Relaxed structures from a DFT study of the aqueous cleavage of the Si-O bond of Si(OH)3-OSiH3 (a cluster model of SiO2) by acid hydrolysis with H3O⁺; 2 further explicit waters

They can include metastable forms and fragments. Learned potentials proposed many of the starting structures.

The reactants' complex (13 H, 7 O and 2 Si atoms, charge +1, singlet), relaxed in B3LYP-D4 in a continuum of water:
22
pbc="F F F"
O -0.752 1.442 -1.562
Si -0.593 1.812 0.039
O -1.285 3.248 0.386
O 0.951 2.002 0.502
O -1.312 0.563 0.77
Si -1.388 -0.622 1.91
O -0.612 -1.175 -2.238
O 2.295 -0.386 0.676
O 1.058 -2.184 -0.737
H -0.406 2.058 -2.225
H -2.191 3.419 0.086
H 1.51 1.19 0.557
H -2.502 -0.322 2.839
H -1.632 -1.915 1.231
H -0.109 -0.682 2.658
H -0.677 -0.199 -2.069
H 0.322 -1.724 -1.395
H -0.337 -1.272 -3.164
H 3.233 -0.345 0.422
H 2.296 -0.639 1.615
H 0.6 -2.792 -0.128
H 1.531 -1.479 -0.174

The products' complex (13 H, 7 O and 2 Si atoms, charge +1, singlet), relaxed in B3LYP-D4 in a continuum of water:
22
pbc="F F F"
O -0.59 -0.488 1.667
Si -0.827 -1.797 0.7
O 0.543 -2.51 0.21
O -1.742 -2.85 1.532
O 0.183 1.809 0.395
Si -0.058 3.376 0.916
O 0.093 0.567 -1.839
O -1.554 -1.186 -0.652
O 2.081 -1.072 -1.626
H -0.214 -0.609 2.554
H 1.138 -2.049 -0.427
H -1.886 -3.746 1.192
H 0.711 3.62 2.16
H -1.498 3.624 1.168
H 0.433 4.236 -0.181
H -0.633 -0.073 -1.574
H 0.94 -0.004 -1.855
H 2.9 -0.695 -1.264
H 2.348 -1.554 -2.428
H -2.456 -0.83 -0.588
H -0.09 1.046 0.965
H 0.178 1.186 -1.025

An intermediate (13 H, 7 O and 2 Si atoms, charge +1, singlet), relaxed in B3LYP-D4 in a continuum of water:
22
pbc="F F F"
O -0.801 1.73 0.796
Si -0.501 0.382 -0.102
O -1.274 -1.032 0.257
O 0.558 0.438 -1.362
O 0.83 -0.209 1.093
Si 0.877 -1.685 1.946
O -2.196 -0.236 -3.497
O -1.8 0.969 -1.283
O 2.739 1.411 1.372
H -0.375 1.784 1.664
H -2.118 -1.23 -0.174
H 1.435 0.057 -1.213
H 2.153 -1.611 2.691
H 0.896 -2.808 0.991
H -0.265 -1.757 2.876
H 1.635 0.44 1.231
H -1.593 0.079 -4.191
H -2.021 -1.189 -3.425
H -1.952 0.478 -2.174
H -2.659 1.248 -0.925
H 2.837 1.719 2.289
H 3.598 1.021 1.14
